Relaxed structures from a DFT study of these cases:
- a layer of atomic H on the Ni/Si-terminated NiSi(111) surface; axes b < a < c, 10.4 H atoms/nm²
- subsurface interstitial H under the Ni/Si-terminated NiSi(111) surface; axes b < a < c
- inward diffusion of H at the Ni/Si-terminated NiSi(111) surface; axes b < a < c
- outward diffusion of H at the Ni/Si-terminated NiSi(111) surface; axes b < a < c
- the transition state for diffusion of H into the Ni/Si-terminated NiSi(111) surface; axes b < a < c

They can include metastable forms, forms that only their symmetry keeps from distorting, and reference structures, such as a clean host or a free molecule. Many lattices were held, and may come from another functional. Learned potentials proposed many of the starting structures, and made any amorphous part.

A slab (8 H, 36 Ni and 40 Si atoms), relaxed in rev-vdW-DF2 with the first 26 atoms held:
84
Lattice="10.154 0 0 -0.47 7.5943 0 0 0 24.3" pbc="T T F"
Si 8.977 0.833 5.5
Si 3.665 4.63 5.5
Ni 1.128 0.699 5.714
Ni 5.97 4.496 5.714
Si 5.958 2.223 5.849
Si 0.646 6.02 5.849
Si 3.379 1.497 5.925
Si 8.221 5.294 5.925
Ni 8.209 3.022 6.06
Ni 2.897 6.819 6.06
Si 0.36 2.887 6.274
Si 5.202 6.684 6.274
Ni 7.278 0.711 7.01
Ni 1.966 4.508 7.01
Ni 4.285 3.147 7.279
Ni 9.127 6.944 7.279
Si 1.049 0.97 8.015
Si 5.891 4.768 8.015
Ni 3.354 0.836 8.229
Ni 8.196 4.633 8.229
Si 5.605 1.635 8.44
Si 8.184 2.361 8.365
Si 0.293 5.432 8.44
Si 2.872 6.158 8.365
Ni 0.281 3.159 8.575
Ni 5.123 6.956 8.575
Si 2.587 3.025 8.788
Si 7.429 6.822 8.788
Ni 9.505 0.859 9.543
Ni 4.193 4.657 9.543
Ni 6.504 3.289 9.797
Ni 1.192 7.087 9.797
Si 3.25 1.124 10.527
Si 8.091 4.921 10.528
Ni 5.573 0.996 10.762
Ni 0.261 4.793 10.762
Si 0.236 2.523 10.89
Si 5.078 6.321 10.89
Si 7.819 1.778 10.972
Si 2.508 5.575 10.972
Ni 2.496 3.299 11.12
Ni 7.338 7.096 11.12
Si 4.799 3.16 11.279
Si 9.641 6.957 11.279
Ni 1.538 0.997 12.034
Ni 6.38 4.794 12.034
Ni 8.701 3.468 12.303
Ni 3.389 7.265 12.303
Si 5.447 1.286 13.095
Si 0.135 5.084 13.094
Ni 7.771 1.134 13.271
Ni 2.459 4.931 13.271
Si 10.005 1.933 13.437
Si 4.693 5.73 13.437
Si 2.41 2.635 13.453
Ni 4.62 3.461 13.54
Si 7.252 6.431 13.453
Ni 9.461 7.258 13.54
Si 6.991 3.348 13.805
Si 1.679 7.146 13.805
Ni 3.773 1.242 14.719
Ni 8.615 5.039 14.719
Ni 0.728 3.555 14.813
Ni 5.57 7.352 14.813
Si 7.455 1.376 15.597
Si 2.143 5.173 15.597
Ni 9.861 1.336 15.711
Ni 4.549 5.133 15.711
Si 4.928 2.834 15.8
Si -0.384 6.631 15.8
Si 1.933 2.049 16.108
Ni 6.984 3.569 16.059
Si 6.775 5.846 16.108
Ni 1.672 7.366 16.059
Si 9.269 3.585 16.482
Si 3.956 7.383 16.481
H 8.698 0.81 16.647
H 3.387 4.607 16.647
H 2.389 2.635 17.42
H 7.744 3.537 17.429
H 7.232 6.431 17.42
H 2.43 7.335 17.43
H 5.051 0.219 17.782
H 9.894 4.017 17.782

A slab (8 H, 36 Ni and 40 Si atoms), relaxed in rev-vdW-DF2 with the first 26 atoms held:
84
Lattice="10.154 0 0 -0.47 7.5943 0 0 0 24.3" pbc="T T F"
Si 8.977 0.833 5.5
Si 3.665 4.63 5.5
Ni 1.128 0.699 5.714
Ni 5.97 4.496 5.714
Si 5.958 2.223 5.849
Si 0.646 6.02 5.849
Si 3.379 1.497 5.925
Si 8.221 5.294 5.925
Ni 8.209 3.022 6.06
Ni 2.897 6.819 6.06
Si 0.36 2.887 6.274
Si 5.202 6.684 6.274
Ni 7.278 0.711 7.01
Ni 1.966 4.508 7.01
Ni 4.285 3.147 7.279
Ni 9.127 6.944 7.279
Si 1.049 0.97 8.015
Si 5.891 4.768 8.015
Ni 3.354 0.836 8.229
Ni 8.196 4.633 8.229
Si 5.605 1.635 8.44
Si 8.184 2.361 8.365
Si 0.293 5.432 8.44
Si 2.872 6.158 8.365
Ni 0.281 3.159 8.575
Ni 5.123 6.956 8.575
Si 2.589 3.026 8.778
Si 7.428 6.824 8.776
Ni 9.504 0.851 9.555
Ni 4.2 4.646 9.556
Ni 6.489 3.285 9.811
Ni 1.178 7.089 9.803
Si 3.253 1.138 10.521
Si 8.089 4.95 10.51
Ni 5.561 0.996 10.775
Ni 0.249 4.799 10.753
Si 0.242 2.527 10.863
Si 2.501 5.567 10.938
Si 5.074 6.323 10.876
Si 7.807 1.769 10.957
Ni 2.486 3.297 11.097
Ni 7.326 7.105 11.107
Si 9.635 6.967 11.338
Si 4.791 3.165 11.351
Ni 1.545 1.016 12.023
Ni 6.379 4.817 12.013
Ni 8.706 3.472 12.233
Ni 3.406 7.253 12.275
Si 5.422 1.234 13.137
Si 0.111 5.057 13.1
Ni 2.472 4.909 13.214
Ni 7.781 1.135 13.279
Si 10.017 1.949 13.391
Si 7.251 6.462 13.44
Si 2.434 2.648 13.45
Si 4.7 5.712 13.456
Ni 4.693 3.416 13.649
Ni 9.551 7.245 13.646
Si 7.018 3.329 13.68
Si 1.701 7.097 13.707
Ni 8.549 5.04 14.713
Ni 3.708 1.221 14.769
Ni 0.7 3.579 14.845
Ni 5.547 7.348 14.921
Si 2.202 5.183 15.503
Ni 9.764 1.347 15.612
Si 7.384 1.492 15.577
Ni 4.531 5.042 15.707
Ni 6.721 3.652 15.823
Ni 1.396 7.363 15.883
Si 9.402 6.694 15.97
Si 1.853 2.055 16.107
Si 4.735 2.726 16.164
Si 6.734 5.869 16.207
Si 9.033 3.436 16.294
Si 3.721 7.153 16.327
H 3.71 4.166 16.691
H 9.133 0.47 16.76
H 0.472 6.585 17.059
H 2.196 2.52 17.502
H 4.71 2.228 17.588
H 7.116 6.276 17.612
H 9.192 3.731 17.763
H 3.838 7.371 17.813

A slab (8 H, 36 Ni and 40 Si atoms), relaxed in rev-vdW-DF2 with the first 26 atoms held:
84
Lattice="10.154 0 0 -0.47 7.5943 0 0 0 24.3" pbc="T T F"
Si 8.977 0.833 5.5
Si 3.665 4.63 5.5
Ni 1.128 0.699 5.714
Ni 5.97 4.496 5.714
Si 5.958 2.223 5.849
Si 0.646 6.02 5.849
Si 3.379 1.497 5.925
Si 8.221 5.294 5.925
Ni 8.209 3.022 6.06
Ni 2.897 6.819 6.06
Si 0.36 2.887 6.274
Si 5.202 6.684 6.274
Ni 7.278 0.711 7.01
Ni 1.966 4.508 7.01
Ni 4.285 3.147 7.279
Ni 9.127 6.944 7.279
Si 1.049 0.97 8.015
Si 5.891 4.768 8.015
Ni 3.354 0.836 8.229
Ni 8.196 4.633 8.229
Si 5.605 1.635 8.44
Si 8.184 2.361 8.365
Si 0.293 5.432 8.44
Si 2.872 6.158 8.365
Ni 0.281 3.159 8.575
Ni 5.123 6.956 8.575
Si 2.588 3.025 8.782
Si 7.431 6.826 8.784
Ni 4.195 4.653 9.539
Ni 9.51 0.856 9.568
Ni 6.51 3.293 9.799
Ni 1.177 7.082 9.814
Si 3.244 1.145 10.511
Si 8.1 4.937 10.522
Ni 5.571 1.001 10.746
Ni 0.255 4.799 10.774
Si 0.231 2.535 10.892
Si 5.083 6.325 10.865
Si 7.813 1.773 10.988
Si 2.506 5.571 10.957
Ni 2.497 3.309 11.111
Ni 7.331 7.101 11.109
Si 4.801 3.159 11.275
Si 9.634 6.966 11.359
Ni 1.538 1.015 12.03
Ni 6.388 4.814 12.016
Ni 3.396 7.278 12.237
Ni 8.693 3.469 12.303
Si 5.442 1.273 13.098
Si 0.122 5.038 13.133
Ni 7.787 1.141 13.31
Ni 2.463 4.926 13.254
Si 10.014 1.934 13.443
Si 4.706 5.761 13.398
Si 2.395 2.659 13.452
Ni 4.634 3.466 13.522
Si 7.277 6.455 13.451
Si 1.717 7.095 13.712
Ni 9.543 7.221 13.659
Si 6.97 3.35 13.772
Ni 3.727 1.228 14.685
Ni 8.577 5.033 14.733
Ni 5.572 7.386 14.828
Ni 0.722 3.561 14.909
Ni 9.794 1.271 15.645
Si 7.414 1.466 15.622
Ni 4.533 5.119 15.583
Si 2.202 5.23 15.625
Si 4.676 2.888 15.843
Ni 1.486 7.461 15.885
Ni 6.775 3.637 16.01
Si 6.732 5.86 16.149
Si 9.645 6.524 16.119
Si 1.934 2.067 16.206
Si 3.773 7.191 16.312
Si 9.074 3.382 16.362
H 8.973 0.42 16.641
H 1.896 0.345 17.323
H 6.831 4.235 17.403
H 9.488 6.074 17.547
H 7.118 6.497 17.452
H 2.319 2.611 17.554
H 9.382 3.617 17.813
H 4.049 7.52 17.753

A slab (8 H, 36 Ni and 40 Si atoms), relaxed in rev-vdW-DF2 with the first 26 atoms held:
84
Lattice="10.154 0 0 -0.47 7.5943 0 0 0 24.3" pbc="T T F"
Si 8.977 0.833 5.5
Si 3.665 4.63 5.5
Ni 1.128 0.699 5.714
Ni 5.97 4.496 5.714
Si 5.958 2.223 5.849
Si 0.646 6.02 5.849
Si 3.379 1.497 5.925
Si 8.221 5.294 5.925
Ni 8.209 3.022 6.06
Ni 2.897 6.819 6.06
Si 0.36 2.887 6.274
Si 5.202 6.684 6.274
Ni 7.278 0.711 7.01
Ni 1.966 4.508 7.01
Ni 4.285 3.147 7.279
Ni 9.127 6.944 7.279
Si 1.049 0.97 8.015
Si 5.891 4.768 8.015
Ni 3.354 0.836 8.229
Ni 8.196 4.633 8.229
Si 5.605 1.635 8.44
Si 8.184 2.361 8.365
Si 0.293 5.432 8.44
Si 2.872 6.158 8.365
Ni 0.281 3.159 8.575
Ni 5.123 6.956 8.575
Si 2.587 3.022 8.783
Si 7.428 6.821 8.785
Ni 9.503 0.861 9.543
Ni 4.195 4.657 9.546
Ni 6.502 3.292 9.798
Ni 1.194 7.089 9.797
Si 3.254 1.123 10.531
Si 8.095 4.92 10.525
Ni 5.578 0.999 10.768
Ni 0.264 4.792 10.767
Si 0.24 2.518 10.897
Si 5.077 6.325 10.893
Si 7.819 1.784 10.978
Si 2.511 5.577 10.96
Ni 2.494 3.296 11.105
Ni 7.341 7.102 11.113
Si 4.799 3.16 11.288
Si 9.645 6.963 11.276
Ni 1.551 0.995 12.047
Ni 6.381 4.801 12.026
Ni 8.695 3.472 12.307
Ni 3.389 7.258 12.313
Si 5.451 1.288 13.104
Si 0.124 5.079 13.103
Ni 2.438 4.927 13.225
Ni 7.778 1.159 13.292
Si 10.024 1.954 13.443
Si 2.425 2.635 13.448
Si 7.258 6.445 13.423
Si 4.694 5.729 13.457
Ni 9.459 7.271 13.529
Ni 4.638 3.466 13.554
Si 6.994 3.383 13.826
Si 1.672 7.107 13.818
Ni 3.765 1.192 14.703
Ni 8.612 5.048 14.742
Ni 0.771 3.578 14.831
Ni 5.592 7.37 14.82
Si 7.437 1.424 15.598
Si 2.325 5.14 15.621
Ni 9.851 1.362 15.7
Ni 4.648 5.099 15.727
Si 4.806 2.813 15.822
Si -0.336 6.637 15.76
Si 1.953 2.056 16.131
Ni 6.914 3.604 16.115
Si 6.905 5.976 16.082
Ni 1.684 7.368 16.065
Si 9.28 3.597 16.481
Si 3.929 7.225 16.48
H 8.696 0.895 16.669
H 5.88 4.709 16.856
H 7.796 3.398 17.408
H 2.374 2.603 17.472
H 7.284 6.466 17.451
H 2.382 7.409 17.451
H 5.027 0.023 17.793
H 9.892 4.041 17.784

A slab (8 H, 36 Ni and 40 Si atoms), relaxed in rev-vdW-DF2 with the first 26 atoms held:
84
Lattice="10.154 0 0 -0.47 7.5943 0 0 0 24.3" pbc="T T F"
Si 8.977 0.833 5.5
Si 3.665 4.63 5.5
Ni 1.128 0.699 5.714
Ni 5.97 4.496 5.714
Si 5.958 2.223 5.849
Si 0.646 6.02 5.849
Si 3.379 1.497 5.925
Si 8.221 5.294 5.925
Ni 8.209 3.022 6.06
Ni 2.897 6.819 6.06
Si 0.36 2.887 6.274
Si 5.202 6.684 6.274
Ni 7.278 0.711 7.01
Ni 1.966 4.508 7.01
Ni 4.285 3.147 7.279
Ni 9.127 6.944 7.279
Si 1.049 0.97 8.015
Si 5.891 4.768 8.015
Ni 3.354 0.836 8.229
Ni 8.196 4.633 8.229
Si 5.605 1.635 8.44
Si 8.184 2.361 8.365
Si 0.293 5.432 8.44
Si 2.872 6.158 8.365
Ni 0.281 3.159 8.575
Ni 5.123 6.956 8.575
Si 2.588 3.023 8.793
Si 7.428 6.821 8.78
Ni 9.505 0.862 9.543
Ni 4.192 4.656 9.545
Ni 6.508 3.291 9.793
Ni 1.193 7.089 9.802
Si 3.246 1.119 10.537
Si 8.102 4.925 10.519
Ni 5.57 0.993 10.76
Ni 0.267 4.794 10.769
Si 0.241 2.518 10.896
Si 5.069 6.326 10.885
Si 7.814 1.777 10.972
Si 2.509 5.579 10.976
Ni 2.5 3.3 11.13
Ni 7.337 7.098 11.106
Si 4.804 3.153 11.272
Si 9.643 6.967 11.28
Ni 6.383 4.798 12.008
Ni 1.548 1.004 12.065
Ni 8.686 3.468 12.298
Ni 3.369 7.265 12.328
Si 5.428 1.281 13.105
Si 0.132 5.086 13.101
Ni 7.771 1.136 13.278
Ni 2.453 4.953 13.274
Si 10.007 1.959 13.443
Si 4.709 5.729 13.407
Si 7.268 6.432 13.42
Si 2.412 2.65 13.466
Ni 4.62 3.451 13.52
Ni 9.478 7.276 13.538
Si 6.968 3.347 13.792
Si 1.666 7.126 13.884
Ni 8.596 5.019 14.687
Ni 3.735 1.207 14.771
Ni 0.747 3.59 14.828
Ni 5.616 7.363 14.789
Si 7.44 1.398 15.608
Ni 4.632 5.094 15.616
Si 2.301 5.164 15.643
Ni 9.853 1.351 15.693
Si 4.819 2.869 15.841
Si 9.712 6.624 15.758
Ni 6.927 3.568 16.045
Si 1.939 2.118 16.127
Si 6.804 5.846 16.106
Ni 1.605 7.387 16.185
Si 3.975 7.187 16.341
Si 9.226 3.579 16.452
H 8.712 0.803 16.636
H 7.671 3.57 17.416
H 7.238 6.409 17.435
H 2.3 2.634 17.502
H 2.152 0.203 17.817
H 9.824 3.998 17.772
H 1.501 6.986 17.811
H 4.279 7.507 17.782

A slab (8 H, 36 Ni and 40 Si atoms), relaxed in rev-vdW-DF2 with the first 26 atoms held:
84
Lattice="10.154 0 0 -0.47 7.5943 0 0 0 24.3" pbc="T T F"
Si 8.977 0.833 5.5
Si 3.665 4.63 5.5
Ni 1.128 0.699 5.714
Ni 5.97 4.496 5.714
Si 5.958 2.223 5.849
Si 0.646 6.02 5.849
Si 3.379 1.497 5.925
Si 8.221 5.294 5.925
Ni 8.209 3.022 6.06
Ni 2.897 6.819 6.06
Si 0.36 2.887 6.274
Si 5.202 6.684 6.274
Ni 7.278 0.711 7.01
Ni 1.966 4.508 7.01
Ni 4.285 3.147 7.279
Ni 9.127 6.944 7.279
Si 1.049 0.97 8.015
Si 5.891 4.768 8.015
Ni 3.354 0.836 8.229
Ni 8.196 4.633 8.229
Si 5.605 1.635 8.44
Si 8.184 2.361 8.365
Si 0.293 5.432 8.44
Si 2.872 6.158 8.365
Ni 0.281 3.159 8.575
Ni 5.123 6.956 8.575
Si 2.588 3.027 8.789
Si 7.429 6.823 8.788
Ni 9.504 0.859 9.545
Ni 4.196 4.655 9.547
Ni 6.504 3.292 9.8
Ni 1.194 7.085 9.801
Si 3.247 1.131 10.524
Si 8.098 4.922 10.523
Ni 5.569 1.002 10.752
Ni 0.266 4.79 10.765
Si 0.241 2.519 10.891
Si 5.074 6.332 10.88
Si 7.816 1.778 10.981
Si 2.508 5.569 10.974
Ni 2.499 3.297 11.123
Ni 7.342 7.101 11.122
Si 4.802 3.165 11.297
Si 9.645 6.953 11.277
Ni 1.545 0.995 12.043
Ni 6.381 4.813 12.022
Ni 8.704 3.469 12.3
Ni 3.372 7.267 12.294
Si 5.433 1.278 13.083
Si 0.145 5.066 13.109
Ni 7.773 1.138 13.297
Ni 2.472 4.928 13.279
Si 10.018 1.937 13.436
Si 4.711 5.768 13.407
Si 2.434 2.63 13.452
Si 7.255 6.441 13.452
Ni 9.465 7.252 13.529
Ni 4.656 3.469 13.569
Si 6.983 3.335 13.77
Si 1.676 7.126 13.826
Ni 8.59 5.018 14.703
Ni 3.757 1.234 14.782
Ni 0.753 3.545 14.852
Ni 5.614 7.379 14.85
Si 7.513 1.452 15.632
Si 2.223 5.139 15.63
Ni 4.55 5.175 15.61
H 5.125 0.816 15.706
Ni 9.882 1.296 15.675
Si -0.403 6.581 15.784
Si 4.634 3 15.923
Ni 6.822 3.6 16.016
Ni 1.611 7.378 16.084
Si 1.932 2.07 16.212
Si 6.8 5.831 16.16
Si 9.146 3.481 16.359
H 8.754 0.701 16.609
Si 3.786 7.065 16.583
H 6.985 4.053 17.449
H 7.227 6.441 17.466
H 2.189 7.407 17.517
H 2.251 2.569 17.598
H 9.516 3.781 17.785
H 4.438 7.508 17.862

A slab (8 H, 36 Ni and 40 Si atoms), relaxed in rev-vdW-DF2 with the first 26 atoms held:
84
Lattice="10.154 0 0 -0.47 7.5943 0 0 0 24.3" pbc="T T F"
Si 8.977 0.833 5.5
Si 3.665 4.63 5.5
Ni 1.128 0.699 5.714
Ni 5.97 4.496 5.714
Si 5.958 2.223 5.849
Si 0.646 6.02 5.849
Si 3.379 1.497 5.925
Si 8.221 5.294 5.925
Ni 8.209 3.022 6.06
Ni 2.897 6.819 6.06
Si 0.36 2.887 6.274
Si 5.202 6.684 6.274
Ni 7.278 0.711 7.01
Ni 1.966 4.508 7.01
Ni 4.285 3.147 7.279
Ni 9.127 6.944 7.279
Si 1.049 0.97 8.015
Si 5.891 4.768 8.015
Ni 3.354 0.836 8.229
Ni 8.196 4.633 8.229
Si 5.605 1.635 8.44
Si 8.184 2.361 8.365
Si 0.293 5.432 8.44
Si 2.872 6.158 8.365
Ni 0.281 3.159 8.575
Ni 5.123 6.956 8.575
Si 2.586 3.022 8.78
Si 7.429 6.821 8.789
Ni 9.502 0.861 9.541
Ni 4.196 4.653 9.548
Ni 6.5 3.288 9.801
Ni 1.189 7.09 9.794
Si 3.249 1.125 10.528
Si 8.092 4.921 10.527
Ni 5.572 0.997 10.769
Ni 0.264 4.793 10.768
Si 0.231 2.521 10.893
Si 2.513 5.578 10.948
Si 5.083 6.322 10.884
Si 7.815 1.778 10.974
Ni 2.487 3.295 11.101
Ni 7.339 7.097 11.122
Si 4.794 3.159 11.294
Si 9.641 6.962 11.28
Ni 1.54 0.997 12.039
Ni 6.38 4.794 12.037
Ni 8.693 3.471 12.3
Ni 3.384 7.263 12.3
Si 5.448 1.269 13.118
Si 0.118 5.085 13.097
Ni 2.423 4.942 13.204
Ni 7.777 1.139 13.273
Si 10.014 1.958 13.447
Si 2.412 2.626 13.441
Si 4.71 5.749 13.424
Si 7.258 6.435 13.457
Ni 9.462 7.272 13.537
Ni 4.628 3.457 13.555
Si 6.994 3.347 13.818
Si 1.676 7.13 13.813
Ni 3.784 1.217 14.742
Ni 8.623 5.035 14.717
Ni 0.775 3.587 14.827
Ni 5.587 7.345 14.839
H 3.886 3.912 15.029
Si 7.485 1.37 15.601
Si 2.224 5.217 15.635
Ni 9.883 1.349 15.703
Ni 4.606 5.115 15.706
Si -0.388 6.622 15.796
Si 4.931 2.746 15.972
Si 1.956 2.08 16.143
Ni 6.983 3.56 16.066
Si 6.823 5.847 16.123
Ni 1.628 7.412 16.062
Si 9.271 3.574 16.472
Si 3.879 7.221 16.473
H 8.741 0.796 16.647
H 7.747 3.533 17.433
H 7.275 6.418 17.444
H 2.384 2.648 17.472
H 2.277 7.46 17.462
H 9.887 4.001 17.779
H 4.475 7.573 17.812

A slab (8 H, 36 Ni and 40 Si atoms), relaxed in rev-vdW-DF2 with the first 26 atoms held:
84
Lattice="10.154 0 0 -0.47 7.5943 0 0 0 24.3" pbc="T T F"
Si 8.977 0.833 5.5
Si 3.665 4.63 5.5
Ni 1.128 0.699 5.714
Ni 5.97 4.496 5.714
Si 5.958 2.223 5.849
Si 0.646 6.02 5.849
Si 3.379 1.497 5.925
Si 8.221 5.294 5.925
Ni 8.209 3.022 6.06
Ni 2.897 6.819 6.06
Si 0.36 2.887 6.274
Si 5.202 6.684 6.274
Ni 7.278 0.711 7.01
Ni 1.966 4.508 7.01
Ni 4.285 3.147 7.279
Ni 9.127 6.944 7.279
Si 1.049 0.97 8.015
Si 5.891 4.768 8.015
Ni 3.354 0.836 8.229
Ni 8.196 4.633 8.229
Si 5.605 1.635 8.44
Si 8.184 2.361 8.365
Si 0.293 5.432 8.44
Si 2.872 6.158 8.365
Ni 0.281 3.159 8.575
Ni 5.123 6.956 8.575
Si 2.587 3.023 8.792
Si 7.431 6.826 8.783
Ni 4.191 4.652 9.532
Ni 9.511 0.858 9.561
Ni 6.509 3.293 9.792
Ni 1.181 7.083 9.809
Si 3.241 1.129 10.52
Si 8.098 4.938 10.518
Ni 5.574 0.998 10.748
Ni 0.26 4.806 10.79
Si 0.231 2.538 10.89
Si 5.085 6.318 10.867
Si 7.812 1.773 10.969
Si 2.511 5.568 10.966
Ni 2.496 3.296 11.134
Ni 7.333 7.098 11.111
Si 4.801 3.154 11.259
Si 9.635 6.964 11.328
Ni 1.525 1.006 12.045
Ni 6.386 4.801 12.018
Ni 8.668 3.475 12.283
Ni 3.41 7.271 12.258
Si 5.436 1.287 13.096
Si 0.111 5.041 13.157
Ni 7.769 1.139 13.275
Ni 2.448 4.916 13.267
Si 9.98 1.988 13.434
Si 4.704 5.731 13.393
Si 2.381 2.629 13.471
Ni 4.591 3.451 13.499
Si 7.267 6.441 13.453
Ni 9.512 7.253 13.616
Si 1.737 7.079 13.731
Si 6.96 3.365 13.799
Ni 3.741 1.214 14.72
Ni 8.578 5.048 14.764
Ni 5.555 7.365 14.808
Ni 0.753 3.547 14.908
H 0.636 0.313 14.976
Si 7.373 1.43 15.582
Ni 4.545 5.101 15.591
Si 2.218 5.227 15.634
Ni 9.71 1.369 15.69
Si 4.775 2.877 15.811
Ni 1.501 7.449 15.966
Ni 6.854 3.599 16.051
Si 6.702 5.861 16.131
Si 9.619 6.495 16.148
Si 2.041 2.119 16.235
Si 3.824 7.173 16.331
Si 9.132 3.495 16.49
H 9.195 0.279 16.746
H 1.855 0.635 17.301
H 7.558 3.617 17.439
H 7.091 6.407 17.482
H 2.439 2.721 17.554
H 9.72 3.87 17.828
H 4.092 7.517 17.771

A slab (8 H, 36 Ni and 40 Si atoms), relaxed in rev-vdW-DF2 with the first 26 atoms held:
84
Lattice="10.154 0 0 -0.47 7.5943 0 0 0 24.3" pbc="T T F"
Si 8.977 0.833 5.5
Si 3.665 4.63 5.5
Ni 1.128 0.699 5.714
Ni 5.97 4.496 5.714
Si 5.958 2.223 5.849
Si 0.646 6.02 5.849
Si 3.379 1.497 5.925
Si 8.221 5.294 5.925
Ni 8.209 3.022 6.06
Ni 2.897 6.819 6.06
Si 0.36 2.887 6.274
Si 5.202 6.684 6.274
Ni 7.278 0.711 7.01
Ni 1.966 4.508 7.01
Ni 4.285 3.147 7.279
Ni 9.127 6.944 7.279
Si 1.049 0.97 8.015
Si 5.891 4.768 8.015
Ni 3.354 0.836 8.229
Ni 8.196 4.633 8.229
Si 5.605 1.635 8.44
Si 8.184 2.361 8.365
Si 0.293 5.432 8.44
Si 2.872 6.158 8.365
Ni 0.281 3.159 8.575
Ni 5.123 6.956 8.575
Si 2.586 3.021 8.793
Si 7.43 6.822 8.781
Ni 4.187 4.643 9.536
Ni 9.516 0.856 9.551
Ni 6.5 3.288 9.807
Ni 1.195 7.087 9.804
Si 3.242 1.126 10.534
Si 8.095 4.926 10.53
Ni 5.565 0.993 10.774
Ni 0.261 4.797 10.773
Si 7.905 1.847 10.906
Si 0.273 2.529 10.906
Si 5.05 6.298 10.876
Si 2.504 5.571 10.974
Ni 2.51 3.298 11.136
Ni 7.352 7.114 11.119
Si 4.807 3.166 11.3
Si 9.659 6.964 11.299
H 6.823 0.586 11.932
Ni 6.385 4.825 12.038
Ni 1.547 1.005 12.069
Ni 8.69 3.467 12.318
Ni 3.373 7.268 12.308
Si 0.125 5.081 13.117
Si 5.356 1.317 13.185
Ni 7.753 1.139 13.303
Ni 2.443 4.943 13.261
Si 4.69 5.755 13.439
Si 10.003 1.949 13.465
Si 2.396 2.65 13.493
Ni 4.602 3.484 13.548
Si 7.248 6.42 13.51
Ni 9.444 7.266 13.55
Si 6.962 3.359 13.807
Si 1.664 7.124 13.84
Ni 8.604 5.027 14.736
Ni 3.727 1.24 14.796
Ni 5.561 7.377 14.839
Ni 0.73 3.582 14.856
Si 7.413 1.404 15.637
Si 2.254 5.165 15.65
Ni 9.832 1.343 15.718
Ni 4.571 5.139 15.665
Si -0.394 6.608 15.807
Si 4.774 2.912 15.882
Ni 6.904 3.581 16.054
Si 6.769 5.856 16.133
Ni 1.617 7.389 16.087
Si 1.91 2.078 16.182
Si 9.2 3.559 16.479
Si 3.875 7.224 16.498
H 8.675 0.798 16.649
H 7.629 3.566 17.433
H 7.232 6.429 17.447
H 2.301 2.623 17.533
H 2.307 7.416 17.474
H 9.793 3.954 17.805
H 4.493 7.575 17.826

A slab (8 H, 36 Ni and 40 Si atoms), relaxed in rev-vdW-DF2 with the first 26 atoms held:
84
Lattice="10.154 0 0 -0.47 7.5943 0 0 0 24.3" pbc="T T F"
Si 8.977 0.833 5.5
Si 3.665 4.63 5.5
Ni 1.128 0.699 5.714
Ni 5.97 4.496 5.714
Si 5.958 2.223 5.849
Si 0.646 6.02 5.849
Si 3.379 1.497 5.925
Si 8.221 5.294 5.925
Ni 8.209 3.022 6.06
Ni 2.897 6.819 6.06
Si 0.36 2.887 6.274
Si 5.202 6.684 6.274
Ni 7.278 0.711 7.01
Ni 1.966 4.508 7.01
Ni 4.285 3.147 7.279
Ni 9.127 6.944 7.279
Si 1.049 0.97 8.015
Si 5.891 4.768 8.015
Ni 3.354 0.836 8.229
Ni 8.196 4.633 8.229
Si 5.605 1.635 8.44
Si 8.184 2.361 8.365
Si 0.293 5.432 8.44
Si 2.872 6.158 8.365
Ni 0.281 3.159 8.575
Ni 5.123 6.956 8.575
Si 2.587 3.023 8.786
Si 7.43 6.822 8.789
Ni 9.506 0.858 9.543
Ni 4.193 4.66 9.542
Ni 6.507 3.288 9.798
Ni 1.194 7.087 9.8
Si 3.25 1.121 10.533
Si 8.102 4.922 10.521
Ni 5.573 0.992 10.769
Ni 0.267 4.792 10.768
Si 0.243 2.517 10.895
Si 5.088 6.319 10.891
Si 7.825 1.776 10.973
Si 2.508 5.571 10.965
Ni 2.494 3.295 11.117
Ni 7.347 7.098 11.123
Si 4.79 3.17 11.267
Si 9.647 6.961 11.281
Ni 6.396 4.79 12.024
Ni 1.548 0.996 12.055
Ni 8.701 3.468 12.296
Ni 3.383 7.249 12.316
Si 5.513 1.387 13.062
Si 0.125 5.076 13.106
Ni 7.784 1.144 13.296
Ni 2.451 4.936 13.251
Si 4.724 5.668 13.423
Si 10.018 1.956 13.451
Si 2.41 2.64 13.466
Ni 4.623 3.436 13.544
Si 7.245 6.439 13.456
Ni 9.445 7.267 13.535
Si 7.012 3.382 13.825
Si 1.63 7.108 13.827
H 4.562 0.009 13.922
Ni 8.608 5.052 14.73
Ni 3.774 1.248 14.766
Ni 0.755 3.584 14.843
Ni 5.565 7.37 14.826
Si 7.434 1.411 15.623
Si 2.278 5.167 15.637
Ni 9.85 1.352 15.703
Ni 4.593 5.134 15.673
Si -0.376 6.628 15.799
Si 4.819 2.907 15.881
Ni 6.936 3.589 16.069
Si 6.787 5.862 16.131
Ni 1.647 7.396 16.069
Si 1.931 2.078 16.163
Si 9.229 3.578 16.47
Si 3.885 7.205 16.527
H 8.695 0.81 16.642
H 7.655 3.587 17.447
H 7.235 6.455 17.442
H 2.342 2.624 17.506
H 2.311 7.427 17.473
H 9.83 3.97 17.793
H 4.508 7.575 17.846
